Relaxed structures: Pnma La2TiO5(001) on F-43m SiC(110)

2 cells of La2TiO5(001) on 6 of SiC(110), with [010] along [1-1-1]; the film is strained by −3.1% and −3.9% in the plane and +4.5% along its normal. The learned potential PET-MAD placed the film on the substrate, for up to three pairs of terminations. DFT then relaxed up to 6 Å on each side of the interface, with the rest of the substrate held and the rest of the film rigid, and the same atoms of each slab alone.

The interface (72 C, 32 La, 80 O, 72 Si and 16 Ti atoms), relaxed in r2SCAN+rVV10:
272
Lattice="6.1523 4.3503 0 -6.1523 8.7007 0 0 0 57.6" pbc="T T F"
C -0.002 1.129 7.193
C -3.079 5.479 7.193
C -0.002 5.479 7.193
C 3.074 5.479 7.193
C -3.079 9.83 7.193
C -0.002 9.83 7.193
Si 1.534 1.952 7.431
Si -1.542 6.303 7.431
Si 1.534 6.303 7.431
Si 4.61 6.303 7.431
Si -1.542 10.653 7.431
Si 1.534 10.653 7.431
Si -0.001 0.003 8.662
C -1.54 3.291 8.7
C 1.536 3.291 8.7
C 4.612 3.291 8.7
Si -3.077 4.353 8.662
Si -0.001 4.353 8.662
Si 3.075 4.353 8.662
C -4.616 7.641 8.7
C -1.54 7.641 8.7
C 1.536 7.641 8.7
Si -3.077 8.703 8.662
Si -0.001 8.703 8.662
C -0.002 1.084 10.244
C -3.078 5.435 10.244
C -0.002 5.435 10.244
C 3.075 5.435 10.244
C -3.078 9.785 10.244
C -0.002 9.785 10.244
Si 1.537 2.173 10.271
Si -1.539 6.523 10.271
Si 1.537 6.523 10.271
Si 4.613 6.523 10.271
Si -1.539 10.873 10.271
Si 1.537 10.873 10.271
Si -0.001 0.002 11.785
C -1.54 3.267 11.789
C 1.536 3.267 11.789
C 4.613 3.267 11.789
Si -3.077 4.353 11.785
Si -0.001 4.353 11.785
Si 3.075 4.353 11.785
C -4.616 7.617 11.789
C -1.54 7.617 11.789
C 1.536 7.617 11.789
Si -3.077 8.703 11.785
Si -0.001 8.703 11.785
C 0 1.088 13.323
Si -1.538 2.175 13.323
Si 1.538 2.175 13.323
C -3.076 5.438 13.323
C 0 5.438 13.323
C 3.076 5.438 13.323
Si -4.614 6.526 13.323
Si -1.538 6.525 13.323
Si 1.538 6.525 13.323
C -3.076 9.788 13.323
C 0 9.788 13.323
Si -1.538 10.876 13.323
Si 0 0 14.862
C -1.538 3.263 14.862
C 1.538 3.263 14.862
C 4.614 3.263 14.862
Si -3.076 4.35 14.862
Si 0 4.35 14.862
Si 3.076 4.35 14.862
C -4.614 7.613 14.862
C -1.538 7.613 14.862
C 1.538 7.613 14.862
Si -3.076 8.701 14.862
Si 0 8.701 14.862
C 0 1.088 16.4
Si -1.538 2.175 16.4
Si 1.538 2.175 16.4
C -3.076 5.438 16.4
C 0 5.438 16.4
C 3.076 5.438 16.4
Si -4.614 6.526 16.4
Si -1.538 6.525 16.4
Si 1.538 6.525 16.4
C -3.076 9.788 16.4
C 0 9.788 16.4
Si -1.538 10.876 16.4
Si 0 0 17.938
C -1.538 3.263 17.938
C 1.538 3.263 17.938
C 4.614 3.263 17.938
Si -3.076 4.35 17.938
Si 0 4.35 17.938
Si 3.076 4.35 17.938
C -4.614 7.613 17.938
C -1.538 7.613 17.938
C 1.538 7.613 17.938
Si -3.076 8.701 17.938
Si 0 8.701 17.938
C 0.001 1.091 19.462
Si 1.537 2.182 19.473
C -3.08 5.442 19.475
C 0 5.441 19.476
C 3.078 5.436 19.495
Si -4.618 6.53 19.481
Si -1.538 6.524 19.477
Si 1.544 6.524 19.487
Si 4.613 6.527 19.482
C -3.075 9.792 19.474
C -0.002 9.791 19.477
Si -1.542 10.887 19.489
C -1.544 3.259 21.02
C 1.545 3.267 20.999
C 4.609 3.26 21.028
Si 0.002 4.34 20.999
Si 6.14 4.355 20.994
C -4.622 7.61 21.018
C -1.534 7.596 21.021
C 1.542 7.595 21.035
Si -3.076 8.687 20.988
Si 0.004 8.687 20.999
Si 3.074 8.69 20.998
Si 3.08 4.36 21.062
C -0.012 1.123 22.49
Si 1.522 2.184 22.544
C 0.02 5.448 22.578
C -3.084 5.471 22.561
Si -1.52 6.497 22.596
Si 1.561 6.51 22.64
Si 4.601 6.524 22.612
C -3.075 9.812 22.565
C -0.011 9.816 22.556
Si -1.535 10.911 22.622
Si 1.52 10.884 22.6
C 3.083 5.436 22.661
Si -3.076 8.394 23.736
Si -0.001 8.497 23.826
Si 3.079 8.506 23.845
Si 0.018 4.114 23.855
Si -0.023 0.032 23.968
C 1.551 3.252 24.035
C -1.542 3.316 24.088
C -1.526 7.615 24.094
C -4.651 7.653 24.092
C 1.534 7.67 24.109
C -1.507 11.966 24.119
Si 3.085 4.265 24.216
O 0.052 0.898 25.372
O 2.926 4.675 25.828
La 2.287 1.664 25.999
La -0.289 11.975 26.59
O 1.256 3.134 27.535
O -2.195 11.055 27.53
Ti 2.716 4.523 27.721
O -4.899 9.062 27.73
O 4.635 5.075 27.836
Ti -0.399 2.252 27.965
O -1.448 3.663 28.239
O 1.724 5.912 28.241
La -0.715 5.997 28.962
La 2.367 8.161 29.014
O -3.036 6.021 29.126
O 0.036 8.193 29.124
O 3.024 3.9 29.562
La -3.687 10.26 29.566
O 0.036 1.836 29.667
La -0.717 12.535 29.898
O -1.466 10.369 30.541
O -4.57 8.192 30.595
Ti -3.555 6.761 30.826
Ti -0.473 8.925 30.822
O -1.71 7.41 30.861
O 1.37 9.574 30.872
O -0.067 5.071 31.013
O 3.036 7.222 31.047
La 2.283 4.966 31.549
La -0.763 2.849 31.636
O 1.66 2.644 31.895
O 4.732 4.826 31.87
O -3.359 6.469 32.702
O -0.283 8.645 32.702
La -0.929 6.299 32.999
La 2.148 8.474 32.999
O -1.671 4.073 33.523
O 1.405 6.248 33.523
O -0.01 1.739 33.733
O 3.067 3.914 33.733
Ti 1.84 2.387 33.761
Ti 4.916 4.562 33.761
O -3.366 9.694 34.227
O -0.29 11.869 34.227
La -4.087 7.488 34.894
La -1.011 9.663 34.894
O -1.723 7.423 35.029
O 1.353 9.598 35.029
O 1.353 3.072 35.499
O 4.429 5.247 35.499
La -1.011 3.137 35.632
La 2.065 5.312 35.632
O -0.29 5.343 36.295
O 2.786 7.518 36.295
O -3.085 6.088 36.797
Ti -1.235 6.737 36.766
O -0.009 8.263 36.797
Ti 1.841 8.912 36.766
O -4.742 8.419 37.003
O -1.666 10.594 37.003
La 2.149 1.947 37.526
La 5.225 4.122 37.526
O -0.281 2.117 37.823
O 2.796 4.292 37.823
O -1.403 6.979 38.647
O 1.673 9.154 38.647
La -3.831 7.148 38.941
La -0.755 9.323 38.941
O -3.094 9.374 39.464
O -0.018 11.55 39.464
Ti -0.451 2.361 39.7
O 1.401 3.007 39.671
Ti 2.626 4.537 39.7
O 4.477 5.182 39.671
O -1.399 3.756 40.161
O 1.677 5.931 40.161
La -0.675 5.961 40.842
La 2.401 8.136 40.842
O -3.04 6.028 40.975
O 0.036 8.203 40.975
O 0.033 1.68 41.443
O 3.11 3.855 41.443
La -3.752 10.313 41.574
La -0.676 12.488 41.574
O -4.474 8.107 42.248
O -1.398 10.282 42.248
Ti -3.528 6.713 42.713
O -1.677 7.359 42.741
Ti -0.452 8.888 42.713
O 1.399 9.535 42.741
O -0.022 5.026 42.956
O 3.054 7.201 42.956
La -0.755 2.798 43.477
La 2.321 4.973 43.477
O 1.671 2.63 43.772
O 4.748 4.805 43.772
O -3.319 6.418 44.578
O -0.243 8.593 44.578
La -0.918 6.29 44.888
La 2.158 8.465 44.888
O -1.616 4.012 45.482
O 1.46 6.187 45.482
O 0.069 1.634 45.565
Ti 1.911 2.284 45.609
O 3.146 3.809 45.565
Ti 4.987 4.46 45.609
O -3.225 9.551 45.842
O -0.149 11.726 45.842
La -4.106 7.534 46.806
La -1.029 9.709 46.806
O -1.665 7.345 46.962
O 1.411 9.52 46.962
O 1.388 3.03 47.264
O 4.465 5.205 47.264
La -0.888 2.984 47.462
La 2.188 5.159 47.462
O -0.178 5.243 48.355
O 2.898 7.418 48.355
Ti -1.178 6.657 48.634
Ti 1.898 8.832 48.634
O -2.988 5.954 48.707
O 0.088 8.129 48.707
O -4.646 8.291 48.912
O -1.57 10.466 48.912
La -3.897 7.233 50.509
O -1.639 7.309 50.464
La -0.82 9.408 50.509
O 1.437 9.484 50.464

The strained slab of Pnma La2TiO5(001) alone (32 La, 80 O and 16 Ti atoms), relaxed in r2SCAN+rVV10:
128
Lattice="6.1523 4.3503 0 -6.1523 8.7007 0 0 0 38.4" pbc="T T F"
O -0.222 1.884 6.909
O 2.851 4.057 6.909
La 2.188 1.736 7.099
La 5.262 3.913 7.096
O -5.082 8.749 8.331
O -2.001 10.926 8.329
Ti -0.503 2.278 8.751
O 1.329 2.95 8.812
Ti 2.573 4.453 8.751
O 4.403 5.128 8.81
O -1.512 3.707 9.064
O 1.562 5.881 9.064
La -0.759 5.903 10.003
La 2.318 8.078 10.003
O -3.076 5.916 10.123
O 0.001 8.091 10.123
O -0.053 1.641 10.54
O 3.025 3.817 10.54
La -3.791 10.191 10.65
La -0.714 12.366 10.644
O -4.61 8.086 11.516
O -1.533 10.262 11.515
Ti -3.597 6.653 11.799
O -1.746 7.298 11.846
Ti -0.52 8.829 11.799
O 1.331 9.472 11.847
O -0.059 4.914 11.989
O 3.017 7.089 11.988
La -0.766 2.652 12.551
La 2.311 4.827 12.551
O 1.665 2.478 12.825
O 4.741 4.653 12.825
O -3.363 6.321 13.659
O -0.287 8.497 13.659
La -0.932 6.151 13.955
La 2.144 8.326 13.955
O -1.675 3.925 14.479
O 1.401 6.1 14.479
O -0.013 1.591 14.69
Ti 1.836 2.239 14.718
O 3.063 3.766 14.69
Ti 4.912 4.414 14.718
O -3.37 9.546 15.184
O -0.294 11.721 15.184
La -4.091 7.34 15.851
La -1.015 9.515 15.851
O -1.727 7.275 15.985
O 1.35 9.45 15.985
O 1.349 2.924 16.455
O 4.425 5.099 16.455
La -1.015 2.989 16.588
La 2.061 5.164 16.588
O -0.294 5.195 17.252
O 2.782 7.37 17.252
Ti -1.239 6.588 17.723
Ti 1.837 8.764 17.723
O -3.088 5.94 17.753
O -0.012 8.115 17.753
O -4.746 8.271 17.96
O -1.67 10.446 17.96
La 2.145 1.799 18.483
La 5.221 3.974 18.483
O -0.284 1.969 18.779
O 2.792 4.144 18.779
O -1.407 6.831 19.603
O 1.669 9.006 19.603
La -3.834 7 19.897
La -0.758 9.175 19.897
O -3.098 9.226 20.42
O -0.022 11.401 20.42
O 1.397 2.859 20.627
O 4.473 5.034 20.627
Ti -0.454 2.213 20.657
Ti 2.622 4.388 20.657
O -1.403 3.607 21.117
O 1.673 5.783 21.117
La -0.679 5.813 21.798
La 2.397 7.988 21.798
O -3.044 5.88 21.931
O 0.032 8.055 21.931
O 0.03 1.532 22.4
O 3.106 3.707 22.4
La -3.756 10.165 22.53
La -0.679 12.34 22.53
O -4.478 7.959 23.205
O -1.402 10.134 23.205
Ti -3.532 6.565 23.67
O -1.68 7.211 23.697
Ti -0.456 8.74 23.67
O 1.396 9.386 23.697
O -0.026 4.878 23.913
O 3.05 7.053 23.913
La -0.759 2.65 24.433
La 2.317 4.825 24.433
O 1.668 2.482 24.728
O 4.744 4.657 24.728
O -3.322 6.27 25.535
O -0.246 8.445 25.535
La -0.922 6.141 25.844
La 2.155 8.317 25.844
O -1.619 3.863 26.438
O 1.457 6.039 26.438
O 0.066 1.485 26.521
O 3.142 3.661 26.521
Ti 1.907 2.136 26.565
Ti 4.983 4.311 26.565
O -3.229 9.402 26.799
O -0.152 11.578 26.799
La -4.109 7.386 27.762
La -1.033 9.561 27.762
O -1.669 7.197 27.918
O 1.408 9.372 27.918
O 1.385 2.882 28.221
O 4.461 5.057 28.221
La -0.892 2.836 28.419
La 2.184 5.011 28.419
O -0.182 5.095 29.312
O 2.894 7.27 29.312
Ti -1.182 6.509 29.591
Ti 1.895 8.684 29.591
O -2.992 5.806 29.664
O 0.084 7.981 29.664
O -4.65 8.143 29.869
O -1.573 10.318 29.869
O -1.643 7.161 31.421
O 1.433 9.336 31.421
La -3.901 7.085 31.466
La -0.824 9.26 31.466
